Relaxed structures from a DFT study of these cases:
- off-center O on Si's site in WSi2 (I4/mmm)
- off-center O on W's site in WSi2 (I4/mmm)
- interstitial O in WSi2 (I4/mmm)

They can include metastable forms and reference structures, such as a clean host or a free molecule. Learned potentials proposed many of the starting structures, and made any amorphous part.

A periodic cell (OSi150W75), relaxed in r2SCAN:
226
Lattice="-16.0581 0 0 0 16.0581 0 8.029 8.029 -11.7061" pbc="T T T"
W -4.787 8.044 -11.679
W -1.599 8.033 -11.699
W 1.599 8.033 -11.699
W 4.787 8.044 -11.679
W -4.814 11.242 -11.705
W 4.814 11.242 -11.705
W -4.814 17.663 -11.705
W 4.814 17.663 -11.705
W -4.787 20.861 -11.679
W -1.599 20.872 -11.699
W 1.599 20.872 -11.699
W 4.787 20.861 -11.679
Si -6.42 9.634 -10.412
Si -3.197 9.645 -10.406
Si 0 9.64 -10.414
Si 3.197 9.645 -10.406
Si 6.42 9.634 -10.412
Si -6.426 12.845 -10.421
Si -3.213 12.849 -10.422
Si 3.213 12.849 -10.422
Si 6.426 12.845 -10.421
Si 0 12.85 -10.422
Si -6.426 16.06 -10.421
Si -3.213 16.056 -10.422
Si 0 16.054 -10.422
Si 3.213 16.056 -10.422
Si 6.426 16.06 -10.421
Si -6.42 19.27 -10.412
Si -3.197 19.26 -10.406
Si 0 19.265 -10.414
Si 3.197 19.26 -10.406
Si 6.42 19.27 -10.412
Si -6.414 22.481 -10.4
Si -3.191 22.481 -10.4
Si 0 22.481 -10.41
Si 3.191 22.481 -10.4
Si 6.414 22.481 -10.4
Si -8.029 8.027 -9.089
Si -4.807 8.031 -9.083
Si -1.601 8.033 -9.085
Si 1.601 8.033 -9.085
Si 4.807 8.031 -9.083
Si -8.029 11.237 -9.096
Si -4.82 11.239 -9.097
Si -1.604 11.25 -9.094
Si 1.604 11.25 -9.094
Si 4.82 11.239 -9.097
Si -8.029 14.452 -9.099
Si -4.825 14.452 -9.101
Si -1.614 14.452 -9.101
Si 1.614 14.452 -9.101
Si 4.825 14.452 -9.101
Si -8.029 17.668 -9.096
Si -4.82 17.666 -9.097
Si -1.604 17.655 -9.094
Si 1.604 17.655 -9.094
Si 4.82 17.666 -9.097
Si -8.029 20.877 -9.089
Si -4.807 20.874 -9.083
Si -1.601 20.872 -9.085
Si 1.601 20.872 -9.085
Si 4.807 20.874 -9.083
W -9.638 6.423 -7.804
W -6.42 6.423 -7.804
W -3.205 6.423 -7.795
W 0 6.423 -7.797
W 3.205 6.423 -7.795
W -9.633 9.631 -7.806
W -6.425 9.631 -7.806
W -3.208 9.639 -7.798
W 0 9.642 -7.799
W 3.208 9.639 -7.798
W -9.629 12.843 -7.81
W -6.429 12.843 -7.81
W -3.229 12.837 -7.821
W 0 12.849 -7.821
W 3.229 12.837 -7.821
W -9.629 16.062 -7.81
W -6.429 16.062 -7.81
W -3.229 16.067 -7.821
W 0 16.056 -7.821
W 3.229 16.067 -7.821
W -9.633 19.274 -7.806
W -6.425 19.274 -7.806
W -3.208 19.266 -7.798
W 0 19.262 -7.799
W 3.208 19.266 -7.798
Si -11.245 4.817 -6.512
Si -8.029 4.819 -6.515
Si -4.814 4.817 -6.512
Si -1.601 4.812 -6.509
Si 1.601 4.812 -6.509
Si -11.245 8.03 -6.512
Si -8.029 8.028 -6.515
Si -4.814 8.03 -6.512
Si -1.601 8.034 -6.509
Si 1.601 8.034 -6.509
Si -11.23 11.236 -6.521
Si -8.029 11.239 -6.517
Si -4.828 11.236 -6.521
Si -1.608 11.253 -6.519
Si 1.608 11.253 -6.519
Si -11.222 14.452 -6.53
Si -8.029 14.452 -6.519
Si -4.836 14.452 -6.53
Si -1.637 14.452 -6.53
Si 1.637 14.452 -6.53
Si -11.23 17.669 -6.521
Si -8.029 17.666 -6.517
Si -4.828 17.669 -6.521
Si -1.608 17.652 -6.519
Si 1.608 17.652 -6.519
Si -9.638 6.423 -5.191
Si -6.421 6.423 -5.191
Si -3.208 6.423 -5.188
Si 0 6.423 -5.186
Si 3.208 6.423 -5.188
Si -9.633 9.631 -5.193
Si -6.425 9.631 -5.193
Si -3.216 9.638 -5.19
Si 3.216 9.638 -5.19
Si 0 9.655 -5.187
Si -9.632 12.843 -5.192
Si -6.426 12.843 -5.192
Si -3.247 12.836 -5.223
Si 3.247 12.836 -5.223
Si 0 12.88 -5.247
Si 0 16.025 -5.247
Si -9.632 16.062 -5.192
Si -6.426 16.062 -5.192
Si -3.247 16.068 -5.223
Si 3.247 16.068 -5.223
Si 0 19.25 -5.187
Si -9.633 19.273 -5.193
Si -6.425 19.273 -5.193
Si -3.216 19.267 -5.19
Si 3.216 19.267 -5.19
W -1.815 14.452 -4.001
W 1.815 14.452 -4.001
W -11.242 4.818 -3.903
W -8.029 4.819 -3.905
W -4.816 4.818 -3.903
W -1.604 4.808 -3.9
W 1.604 4.808 -3.9
W -11.242 8.029 -3.903
W -8.029 8.027 -3.905
W -4.816 8.029 -3.903
W -1.604 8.038 -3.9
W 1.604 8.038 -3.9
W -11.234 11.235 -3.904
W -8.029 11.238 -3.903
W -4.824 11.235 -3.904
W -1.599 11.275 -3.89
W 1.599 11.275 -3.89
W -11.211 14.452 -3.888
W -8.029 14.452 -3.905
W -4.847 14.452 -3.888
W -1.599 17.63 -3.89
W 1.599 17.63 -3.89
W -11.234 17.67 -3.904
W -8.029 17.667 -3.903
W -4.824 17.67 -3.904
O 0 14.452 -3.057
Si -12.846 3.208 -2.617
Si -9.633 3.216 -2.614
Si -6.426 3.216 -2.614
Si -3.213 3.208 -2.617
Si 0 3.2 -2.611
Si -12.849 6.423 -2.615
Si -9.636 6.423 -2.615
Si -6.423 6.423 -2.615
Si -3.209 6.423 -2.615
Si 0 6.423 -2.613
Si -12.846 9.638 -2.617
Si -9.633 9.631 -2.614
Si -6.426 9.631 -2.614
Si -3.213 9.638 -2.617
Si 0 9.647 -2.611
Si -12.818 12.835 -2.602
Si -9.627 12.846 -2.611
Si -6.431 12.846 -2.611
Si -3.24 12.835 -2.602
Si -12.818 16.07 -2.602
Si -9.627 16.059 -2.611
Si -6.431 16.059 -2.611
Si -3.24 16.07 -2.602
Si 0 12.736 -2.517
Si 0 16.168 -2.517
Si -14.413 1.611 -1.27
Si -11.226 1.612 -1.286
Si -8.029 1.611 -1.288
Si -4.832 1.612 -1.286
Si -1.645 1.611 -1.27
Si -14.453 4.815 -1.29
Si -11.241 4.818 -1.292
Si -8.029 4.82 -1.292
Si -4.817 4.818 -1.292
Si -1.605 4.815 -1.29
Si -14.453 8.031 -1.29
Si -11.241 8.028 -1.292
Si -8.029 8.026 -1.292
Si -4.817 8.028 -1.292
Si -1.605 8.031 -1.29
Si -14.413 11.236 -1.27
Si -11.226 11.235 -1.286
Si -8.029 11.236 -1.288
Si -4.832 11.235 -1.286
Si -1.645 11.236 -1.27
Si -11.217 14.452 -1.28
Si -8.029 14.452 -1.286
Si -4.842 14.452 -1.28
Si -14.31 14.452 -1.205
Si -1.749 14.452 -1.205
W -9.633 3.215 -0.002
W -6.425 3.215 -0.002
W 0 3.203 -0.001
W -12.85 6.423 -0.005
W -9.636 6.423 -0.007
W -6.422 6.423 -0.007
W -3.208 6.423 -0.005
W 0 6.423 -0.005
W -9.633 9.632 -0.002
W -6.425 9.632 -0.002
W 0 9.644 -0.001
W 0 12.86 -0.018
W 0 16.044 -0.018

A periodic cell (OSi150W75), relaxed in r2SCAN:
226
Lattice="-16.0581 0 0 0 16.0581 0 8.029 8.029 -11.7061" pbc="T T T"
W -4.828 8.038 -11.694
W 4.82 11.238 -11.699
W -4.804 11.256 -11.693
W -4.813 20.871 -11.702
W 4.802 20.862 -11.693
W 8.02 20.886 -11.694
W -8.087 8.087 -11.466
Si -6.44 9.641 -10.37
Si -3.213 9.639 -10.411
Si -0.002 9.633 -10.419
Si 3.213 9.631 -10.414
Si 6.415 9.644 -10.362
Si -6.422 12.85 -10.411
Si 0 12.842 -10.425
Si 3.212 12.846 -10.422
Si 6.427 12.845 -10.414
Si -3.205 12.855 -10.415
Si -6.423 16.062 -10.418
Si -3.214 16.061 -10.421
Si 0 16.058 -10.433
Si 3.216 16.058 -10.425
Si 6.425 16.06 -10.419
Si -6.421 19.276 -10.414
Si -3.214 19.272 -10.42
Si -0.003 19.272 -10.421
Si 3.203 19.264 -10.415
Si 6.419 19.271 -10.411
Si -6.432 22.491 -10.425
Si -3.218 22.479 -10.414
Si -0.004 22.481 -10.418
Si 3.208 22.48 -10.411
Si 6.417 22.498 -10.37
Si -4.821 8.031 -9.08
Si -1.61 8.029 -9.093
Si 1.602 8.028 -9.092
Si 4.812 8.028 -9.076
Si -8.028 11.246 -9.076
Si -4.818 11.243 -9.084
Si -1.609 11.236 -9.097
Si 1.607 11.235 -9.1
Si 4.816 11.242 -9.088
Si -1.608 14.45 -9.106
Si 1.611 14.447 -9.111
Si -8.028 14.456 -9.092
Si -4.819 14.454 -9.094
Si 4.823 14.451 -9.1
Si -8.029 17.668 -9.093
Si -4.821 17.668 -9.095
Si -1.61 17.668 -9.104
Si 1.608 17.666 -9.106
Si 4.822 17.667 -9.097
Si -8.031 20.879 -9.08
Si -4.823 20.881 -9.089
Si -1.61 20.879 -9.095
Si 1.604 20.878 -9.094
Si 4.815 20.876 -9.084
Si -8.031 8.031 -9.014
W -9.649 6.409 -7.772
W -6.419 6.419 -7.788
W -3.213 6.423 -7.8
W -0.003 6.422 -7.805
W 3.206 6.422 -7.8
W -6.409 9.649 -7.772
W -3.211 9.635 -7.8
W -0.002 9.632 -7.807
W 3.209 9.632 -7.803
W -9.651 9.651 -7.768
W -9.632 12.85 -7.803
W -3.213 12.846 -7.807
W -0.002 12.839 -7.824
W 3.221 12.838 -7.82
W -6.422 12.852 -7.8
W -9.632 16.06 -7.807
W -6.422 16.061 -7.805
W -3.212 16.06 -7.812
W -0.001 16.059 -7.838
W 3.219 16.06 -7.824
W -9.635 19.269 -7.8
W -6.423 19.271 -7.8
W -3.213 19.271 -7.806
W -0.002 19.27 -7.812
W 3.212 19.271 -7.807
Si 1.628 14.431 -6.559
Si -11.241 4.818 -6.508
Si -8.029 4.817 -6.504
Si -4.818 4.818 -6.511
Si -1.607 4.819 -6.517
Si 1.604 4.818 -6.517
Si -11.244 8.029 -6.503
Si -8.031 8.031 -6.494
Si -4.817 8.029 -6.504
Si -1.607 8.028 -6.514
Si 1.604 8.028 -6.514
Si -11.236 11.236 -6.511
Si -8.029 11.244 -6.503
Si -4.818 11.241 -6.508
Si -1.606 11.236 -6.521
Si 1.607 11.234 -6.525
Si -1.616 14.439 -6.539
Si -11.234 14.451 -6.525
Si -8.028 14.454 -6.514
Si -4.818 14.454 -6.517
Si -11.236 17.665 -6.521
Si -8.028 17.665 -6.514
Si -4.819 17.665 -6.517
Si -1.614 17.672 -6.53
Si 1.619 17.675 -6.539
Si 0.031 16.027 -5.352
Si -9.636 6.423 -5.181
Si -6.422 6.422 -5.185
Si -3.21 6.423 -5.188
Si -0.001 6.423 -5.191
Si 3.209 6.423 -5.188
Si -9.635 9.635 -5.182
Si -6.423 9.636 -5.181
Si -3.21 9.635 -5.188
Si 0 9.633 -5.193
Si 3.21 9.632 -5.191
Si -9.632 12.848 -5.191
Si -6.423 12.849 -5.188
Si -3.222 12.835 -5.202
Si 0.002 12.825 -5.219
Si 3.231 12.827 -5.224
Si -9.633 16.059 -5.193
Si -6.423 16.059 -5.191
Si -3.223 16.057 -5.201
Si 3.233 16.056 -5.219
Si -9.635 19.268 -5.188
Si -6.423 19.268 -5.188
Si -3.223 19.281 -5.198
Si 0.002 19.281 -5.201
Si 3.224 19.28 -5.202
W 1.665 14.393 -4.016
W -11.24 4.818 -3.899
W -8.028 4.814 -3.897
W -4.815 4.815 -3.899
W -1.605 4.814 -3.904
W 1.607 4.816 -3.902
W -11.244 8.028 -3.896
W -8.028 8.028 -3.892
W -4.814 8.028 -3.897
W -1.604 8.029 -3.901
W 1.604 8.027 -3.902
W -11.237 11.237 -3.902
W -8.028 11.244 -3.896
W -4.818 11.24 -3.899
W -1.605 11.244 -3.904
W 1.609 11.233 -3.91
W -11.233 14.449 -3.91
W -1.625 14.432 -3.937
W -8.027 14.454 -3.902
W -4.816 14.451 -3.902
W -11.244 17.663 -3.904
W -8.029 17.662 -3.901
W -4.814 17.664 -3.904
W -1.612 17.67 -3.905
W 1.627 17.683 -3.937
Si -0.015 16.073 -3.054
Si -12.831 3.228 -2.618
Si -9.634 3.21 -2.612
Si -6.423 3.209 -2.612
Si -3.211 3.211 -2.607
Si 0.005 3.202 -2.608
Si -12.847 6.426 -2.611
Si -9.634 6.423 -2.61
Si -6.422 6.422 -2.611
Si -3.209 6.423 -2.612
Si 0.001 6.423 -2.613
Si -12.848 9.634 -2.613
Si -9.635 9.635 -2.61
Si -6.423 9.634 -2.61
Si -3.21 9.634 -2.612
Si 0.001 9.637 -2.616
Si -12.828 12.828 -2.639
Si -9.634 12.848 -2.613
Si -6.426 12.847 -2.611
Si -3.228 12.831 -2.618
Si 0.016 12.873 -2.625
Si -12.873 16.043 -2.625
Si -9.637 16.057 -2.616
Si -6.423 16.057 -2.613
Si -3.202 16.054 -2.608
O 0.457 15.601 -1.605
Si -14.387 14.387 -1.355
Si -11.245 1.604 -1.29
Si -8.031 1.603 -1.29
Si -4.818 1.601 -1.289
Si -1.623 1.623 -1.25
Si -14.366 1.69 -1.261
Si -14.453 4.825 -1.287
Si -11.239 4.82 -1.287
Si -8.028 4.815 -1.29
Si -4.815 4.815 -1.288
Si -1.601 4.818 -1.289
Si -14.454 8.033 -1.289
Si -11.243 8.031 -1.289
Si -8.029 8.029 -1.291
Si -4.815 8.028 -1.29
Si -1.603 8.031 -1.29
Si -14.455 11.242 -1.291
Si -11.238 11.238 -1.29
Si -8.031 11.243 -1.289
Si -4.82 11.239 -1.287
Si -1.604 11.245 -1.29
Si -1.69 14.366 -1.261
Si -11.242 14.455 -1.291
Si -8.033 14.454 -1.289
Si -4.825 14.453 -1.287
W -9.645 0 0
W -16.046 3.225 -0.002
W -9.635 3.21 -0.001
W -6.42 3.208 -0.003
W -12.847 6.426 0.001
W -9.635 6.423 -0.003
W -6.421 6.421 -0.006
W -3.208 6.42 -0.003
W 0.001 6.428 -0.001
W -12.849 9.637 -0.001
W -9.636 9.636 -0.002
W -6.423 9.635 -0.003
W -3.21 9.635 -0.001
W 0 9.645 0
W -9.637 12.849 -0.001
W -6.426 12.847 0.001
W -3.225 16.046 -0.002
W -6.428 16.057 -0.001

A periodic cell (OSi150W74), relaxed in r2SCAN:
225
Lattice="-16.0581 0 0 0 16.0581 0 8.029 8.029 -11.7061" pbc="T T T"
W -1.605 14.452 -11.705
W 1.605 14.452 -11.705
W -1.604 17.662 -11.704
W 1.604 17.662 -11.704
W -8.029 20.883 -11.703
O -8.029 8.378 -10.49
Si -6.53 9.563 -10.488
Si 6.53 9.563 -10.488
Si -6.353 22.405 -10.454
Si 6.353 22.405 -10.454
Si -3.227 9.646 -10.418
Si 0 9.635 -10.419
Si 3.227 9.646 -10.418
Si -6.417 12.842 -10.418
Si -3.214 12.845 -10.419
Si 0 12.844 -10.417
Si 3.214 12.845 -10.419
Si 6.417 12.842 -10.418
Si -6.424 16.058 -10.419
Si -3.212 16.057 -10.417
Si 0 16.054 -10.414
Si 3.212 16.057 -10.417
Si 6.424 16.058 -10.419
Si -6.412 19.266 -10.414
Si -3.209 19.268 -10.419
Si 0 19.27 -10.417
Si 3.209 19.268 -10.419
Si 6.412 19.266 -10.414
Si -3.212 22.475 -10.413
Si 0 22.484 -10.418
Si 3.212 22.475 -10.413
Si -1.612 8.033 -9.095
Si 1.612 8.033 -9.095
Si -4.846 8.05 -9.113
Si 4.846 8.05 -9.113
Si -8.029 11.224 -9.114
Si -4.836 11.229 -9.108
Si -1.608 11.24 -9.095
Si 1.608 11.24 -9.095
Si 4.836 11.229 -9.108
Si -8.029 14.449 -9.095
Si -4.818 14.452 -9.094
Si -1.607 14.45 -9.092
Si 1.607 14.45 -9.092
Si 4.818 14.452 -9.094
Si -8.029 17.665 -9.092
Si -4.815 17.66 -9.093
Si -1.604 17.662 -9.091
Si 1.604 17.662 -9.091
Si 4.815 17.66 -9.093
Si -8.029 20.882 -9.104
Si -4.809 20.869 -9.095
Si -1.603 20.875 -9.093
Si 1.603 20.875 -9.093
Si 4.809 20.869 -9.095
Si -8.029 8.015 -8.848
W -9.633 6.422 -7.814
W -6.425 6.422 -7.814
W -3.217 6.423 -7.805
W 0 6.427 -7.807
W 3.217 6.423 -7.805
W -9.641 9.645 -7.784
W -6.417 9.645 -7.784
W -3.216 9.636 -7.805
W 0 9.636 -7.806
W 3.216 9.636 -7.805
W -9.634 12.845 -7.804
W -6.424 12.845 -7.804
W -3.213 12.845 -7.807
W 0 12.847 -7.802
W 3.213 12.845 -7.807
W -9.634 16.059 -7.805
W -6.424 16.059 -7.805
W -3.21 16.057 -7.802
W 0 16.057 -7.797
W 3.21 16.057 -7.802
W -9.637 19.271 -7.803
W -6.421 19.271 -7.803
W -3.209 19.267 -7.804
W 0 19.269 -7.803
W 3.209 19.267 -7.804
Si -11.25 4.809 -6.514
Si -8.029 4.81 -6.515
Si -4.808 4.809 -6.514
Si -1.608 4.821 -6.518
Si 1.608 4.821 -6.518
Si -11.246 8.031 -6.515
Si -4.813 8.031 -6.515
Si -1.607 8.032 -6.518
Si 1.607 8.032 -6.518
Si -11.246 11.248 -6.515
Si -8.029 11.249 -6.511
Si -4.813 11.248 -6.515
Si -1.609 11.241 -6.518
Si 1.609 11.241 -6.518
Si -11.24 14.45 -6.517
Si -4.818 14.45 -6.517
Si -8.029 14.451 -6.517
Si -1.607 14.451 -6.512
Si 1.607 14.451 -6.512
Si -11.241 17.664 -6.515
Si -8.029 17.662 -6.515
Si -4.817 17.664 -6.515
Si -1.605 17.664 -6.512
Si 1.605 17.664 -6.512
Si -8.029 8.042 -6.434
Si -9.641 6.418 -5.185
Si -6.417 6.418 -5.185
Si -3.211 6.425 -5.192
Si 0 6.427 -5.195
Si 3.211 6.425 -5.192
Si -9.642 9.645 -5.181
Si -6.416 9.645 -5.181
Si -3.212 9.637 -5.191
Si 0 9.637 -5.194
Si 3.212 9.637 -5.191
Si -9.635 12.849 -5.19
Si -6.423 12.849 -5.19
Si -3.209 12.85 -5.189
Si 0 12.844 -5.192
Si 3.209 12.85 -5.189
Si -9.635 16.058 -5.192
Si -6.423 16.058 -5.192
Si -3.214 16.058 -5.191
Si 0 16.057 -5.18
Si 3.214 16.058 -5.191
Si -9.636 19.268 -5.19
Si -6.422 19.268 -5.19
Si -3.209 19.269 -5.189
Si 0 19.276 -5.192
Si 3.209 19.269 -5.189
W -11.24 4.818 -3.903
W -8.029 4.819 -3.903
W -4.818 4.818 -3.903
W -1.609 4.823 -3.912
W 1.609 4.823 -3.912
W -11.239 8.029 -3.9
W -8.029 8.027 -3.891
W -4.819 8.029 -3.9
W -1.606 8.032 -3.904
W 1.606 8.032 -3.904
W -11.242 11.244 -3.9
W -8.029 11.242 -3.896
W -4.816 11.244 -3.9
W -1.607 11.243 -3.905
W 1.607 11.243 -3.905
W -11.241 14.452 -3.906
W -8.029 14.454 -3.901
W -4.817 14.452 -3.906
W -1.602 14.457 -3.894
W 1.602 14.457 -3.894
W -11.241 17.665 -3.906
W -8.029 17.664 -3.902
W -4.817 17.665 -3.906
W -1.6 17.662 -3.895
W 1.6 17.662 -3.895
Si -12.863 3.2 -2.607
Si -9.636 3.212 -2.613
Si -6.422 3.212 -2.613
Si -3.195 3.2 -2.607
Si 0 3.227 -2.615
Si -12.845 6.425 -2.614
Si -9.637 6.421 -2.608
Si -6.421 6.421 -2.608
Si -3.213 6.425 -2.614
Si 0 6.424 -2.616
Si -12.846 9.637 -2.614
Si -9.635 9.635 -2.609
Si -6.423 9.635 -2.609
Si -3.212 9.637 -2.614
Si 0 9.639 -2.615
Si -9.636 12.848 -2.612
Si -6.422 12.848 -2.612
Si 0 12.846 -2.609
Si -12.866 12.867 -2.603
Si -3.192 12.867 -2.603
Si -12.845 16.056 -2.609
Si -9.639 16.059 -2.613
Si -6.419 16.059 -2.613
Si -3.213 16.056 -2.609
Si 0 16.061 -2.598
Si -14.493 1.58 -1.26
Si -11.247 1.617 -1.294
Si -8.029 1.606 -1.289
Si -4.811 1.617 -1.294
Si -1.565 1.58 -1.26
Si -14.44 4.824 -1.301
Si -11.248 4.811 -1.286
Si -8.029 4.815 -1.286
Si -4.81 4.811 -1.286
Si -1.618 4.824 -1.301
Si -14.452 8.032 -1.29
Si -11.241 8.028 -1.287
Si -8.029 8.028 -1.281
Si -4.817 8.028 -1.287
Si -1.606 8.032 -1.29
Si -14.442 11.245 -1.296
Si -11.233 11.234 -1.292
Si -8.029 11.242 -1.286
Si -4.825 11.234 -1.292
Si -1.616 11.245 -1.296
Si -11.244 14.444 -1.296
Si -4.814 14.444 -1.296
Si -8.029 14.454 -1.288
Si -14.521 14.524 -1.235
Si -1.537 14.524 -1.235
W -9.65 0.001 -0.001
W -6.408 0.001 -0.001
W -12.834 3.228 -0.01
W -9.631 3.21 0
W -6.427 3.21 0
W -3.224 3.228 -0.01
W 0 3.26 -0.023
W -12.847 6.43 0
W -3.211 6.43 0
W 0 6.424 -0.004
W -12.845 9.631 -0.001
W -3.213 9.631 -0.001
W 0 9.655 0.001
W -12.826 12.825 -0.004
W -9.632 12.847 0
W -6.426 12.847 0
W -3.233 12.825 -0.004
W -12.849 16.054 -0.004
W -3.209 16.054 -0.004

A periodic cell (OSi149W75), relaxed in r2SCAN:
225
Lattice="-16.0581 0 0 0 16.0581 0 8.029 8.029 -11.7061" pbc="T T T"
W 1.616 8.031 -11.702
W -7.969 8.099 -11.656
W -4.814 11.246 -11.704
W 4.815 11.23 -11.702
W 1.601 17.66 -11.704
W -7.989 20.836 -11.678
W 4.747 20.815 -11.656
Si 6.456 22.449 -10.521
Si -6.43 9.622 -10.41
Si -3.214 9.632 -10.417
Si 0.002 9.632 -10.417
Si 3.215 9.631 -10.424
Si 6.439 9.631 -10.416
Si -6.422 12.848 -10.415
Si -3.209 12.848 -10.417
Si 0.004 12.842 -10.418
Si 3.215 12.844 -10.417
Si 6.424 12.847 -10.416
Si -6.428 16.065 -10.418
Si -3.213 16.059 -10.417
Si -0.002 16.056 -10.417
Si 3.214 16.061 -10.417
Si 6.423 16.061 -10.416
Si -6.441 19.288 -10.419
Si -3.219 19.274 -10.418
Si -0.002 19.269 -10.415
Si 3.224 19.276 -10.41
Si 6.42 19.274 -10.411
Si -6.428 22.484 -10.411
Si -3.215 22.481 -10.416
Si 0 22.481 -10.416
Si 3.216 22.466 -10.416
Si -8.032 8.018 -9.098
Si -4.819 8.029 -9.092
Si -1.605 8.03 -9.093
Si 1.609 8.027 -9.096
Si 4.834 8.013 -9.118
Si -8.026 11.239 -9.092
Si -4.816 11.242 -9.093
Si -1.605 11.242 -9.093
Si 1.609 11.238 -9.094
Si 4.82 11.237 -9.096
Si -8.029 14.453 -9.094
Si -4.816 14.454 -9.095
Si -1.605 14.451 -9.093
Si 1.605 14.452 -9.093
Si 4.817 14.451 -9.093
Si -8.03 17.668 -9.094
Si -4.821 17.667 -9.097
Si -1.608 17.663 -9.095
Si 1.605 17.663 -9.093
Si 4.817 17.665 -9.092
Si -8.033 20.88 -9.1
Si -4.821 20.876 -9.094
Si -1.607 20.876 -9.094
Si 1.607 20.873 -9.092
Si 4.828 20.878 -9.098
W -9.631 6.42 -7.819
W -6.416 6.422 -7.791
W -3.208 6.423 -7.801
W 0.001 6.425 -7.804
W 3.213 6.429 -7.806
W -9.641 9.634 -7.806
W -6.417 9.641 -7.797
W -3.209 9.636 -7.802
W 0 9.635 -7.803
W 3.217 9.629 -7.81
W -9.636 12.845 -7.804
W -6.423 12.848 -7.803
W -3.215 12.847 -7.807
W 0.004 12.842 -7.812
W 3.212 12.846 -7.803
W -9.635 16.055 -7.801
W -6.424 16.056 -7.805
W -3.213 16.06 -7.806
W -0.001 16.061 -7.807
W 3.21 16.056 -7.802
W -9.633 19.262 -7.791
W -6.42 19.267 -7.801
W -3.21 19.27 -7.805
W -0.001 19.27 -7.803
W 3.205 19.264 -7.797
Si -11.24 4.815 -6.519
Si -8.027 4.815 -6.517
Si -4.818 4.818 -6.514
Si -1.606 4.817 -6.514
Si 1.608 4.819 -6.516
Si -11.238 8.026 -6.521
Si -8.027 8.028 -6.519
Si -4.817 8.029 -6.513
Si -1.606 8.03 -6.513
Si 1.605 8.031 -6.515
Si -11.243 11.242 -6.515
Si -8.03 11.238 -6.516
Si -4.816 11.24 -6.513
Si -1.604 11.244 -6.511
Si 1.604 11.243 -6.514
Si -11.241 14.453 -6.513
Si -8.029 14.452 -6.514
Si -4.818 14.452 -6.517
Si -1.607 14.454 -6.509
Si 1.603 14.451 -6.511
Si -11.24 17.664 -6.513
Si -8.029 17.664 -6.514
Si -4.819 17.665 -6.518
Si -1.606 17.664 -6.517
Si 1.606 17.663 -6.513
Si -9.634 6.422 -5.198
Si -6.421 6.423 -5.191
Si -3.211 6.424 -5.19
Si 0 6.425 -5.191
Si 3.212 6.425 -5.194
Si -9.637 9.635 -5.194
Si -6.425 9.632 -5.192
Si -3.212 9.637 -5.188
Si -0.003 9.641 -5.188
Si 3.211 9.636 -5.194
Si -9.637 12.846 -5.191
Si -6.425 12.841 -5.192
Si 3.206 12.849 -5.188
Si -3.202 12.85 -5.19
Si -0.02 12.866 -5.183
Si -0.004 16.048 -5.19
Si -9.635 16.057 -5.19
Si -6.423 16.061 -5.193
Si -3.215 16.062 -5.186
Si 3.21 16.059 -5.188
Si -9.634 19.268 -5.191
Si -6.421 19.267 -5.191
Si -3.214 19.27 -5.193
Si 0.005 19.272 -5.192
Si 3.214 19.272 -5.192
W -11.239 4.819 -3.902
W -8.028 4.817 -3.9
W -4.814 4.82 -3.899
W -1.604 4.813 -3.901
W 1.608 4.822 -3.904
W -11.24 8.029 -3.905
W -8.031 8.027 -3.902
W -4.817 8.03 -3.9
W -1.606 8.029 -3.9
W 1.606 8.032 -3.904
W -11.244 11.241 -3.904
W -8.033 11.238 -3.904
W -4.824 11.239 -3.902
W -1.617 11.236 -3.896
W 1.6 11.246 -3.902
W -11.24 14.452 -3.9
W -8.025 14.451 -3.901
W -4.815 14.456 -3.903
W -1.611 14.458 -3.945
W 1.61 14.463 -3.896
W -11.241 17.664 -3.9
W -8.031 17.661 -3.899
W -4.828 17.674 -3.918
W -1.609 17.661 -3.903
W 1.608 17.671 -3.902
Si -12.844 3.214 -2.613
Si -9.633 3.21 -2.612
Si -6.42 3.209 -2.611
Si -3.211 3.205 -2.613
Si 0.004 3.214 -2.611
Si -12.846 6.426 -2.614
Si -9.634 6.422 -2.614
Si -6.422 6.422 -2.612
Si -3.211 6.424 -2.611
Si -0.001 6.426 -2.611
Si -12.85 9.639 -2.615
Si -9.638 9.635 -2.614
Si -6.425 9.632 -2.613
Si -3.207 9.642 -2.604
Si -0.01 9.647 -2.604
Si -9.638 12.848 -2.611
Si -6.425 12.843 -2.611
Si -3.237 12.838 -2.589
Si -12.859 12.857 -2.604
Si -0.016 12.862 -2.59
Si -3.197 16.044 -2.623
Si -12.854 16.053 -2.604
Si -9.636 16.058 -2.611
Si -6.417 16.058 -2.613
Si 0.009 16.083 -2.589
O -2.111 14.957 -1.82
Si -14.439 1.619 -1.285
Si -11.242 1.604 -1.289
Si -8.025 1.603 -1.29
Si -4.79 1.578 -1.299
Si -1.579 1.602 -1.28
Si -14.452 4.82 -1.29
Si -11.24 4.818 -1.29
Si -8.028 4.817 -1.29
Si -4.815 4.814 -1.29
Si -1.603 4.817 -1.289
Si -14.456 8.034 -1.291
Si -11.243 8.031 -1.291
Si -8.029 8.029 -1.29
Si -4.815 8.031 -1.289
Si -1.606 8.038 -1.287
Si -14.452 11.241 -1.293
Si -11.246 11.245 -1.291
Si -8.032 11.24 -1.29
Si -4.831 11.227 -1.285
Si -1.613 11.322 -1.281
Si -8.029 14.449 -1.289
Si -4.813 14.426 -1.28
Si -14.533 14.459 -1.281
Si -11.25 14.452 -1.287
W -3.156 16.002 -0.053
W -9.63 -0.001 0.001
W -9.633 3.211 0
W -6.416 3.204 -0.001
W 0 3.232 -0.001
W -12.847 6.425 -0.001
W -9.635 6.423 -0.002
W -6.423 6.422 0
W -3.211 6.418 0.001
W 0 6.427 0
W -12.846 9.635 -0.001
W -9.637 9.635 -0.001
W -3.209 9.621 0.001
W -0.004 9.63 0
W -9.638 12.846 0
W -6.444 12.847 -0.001
W -12.841 12.851 0
W -12.833 16.055 0.001
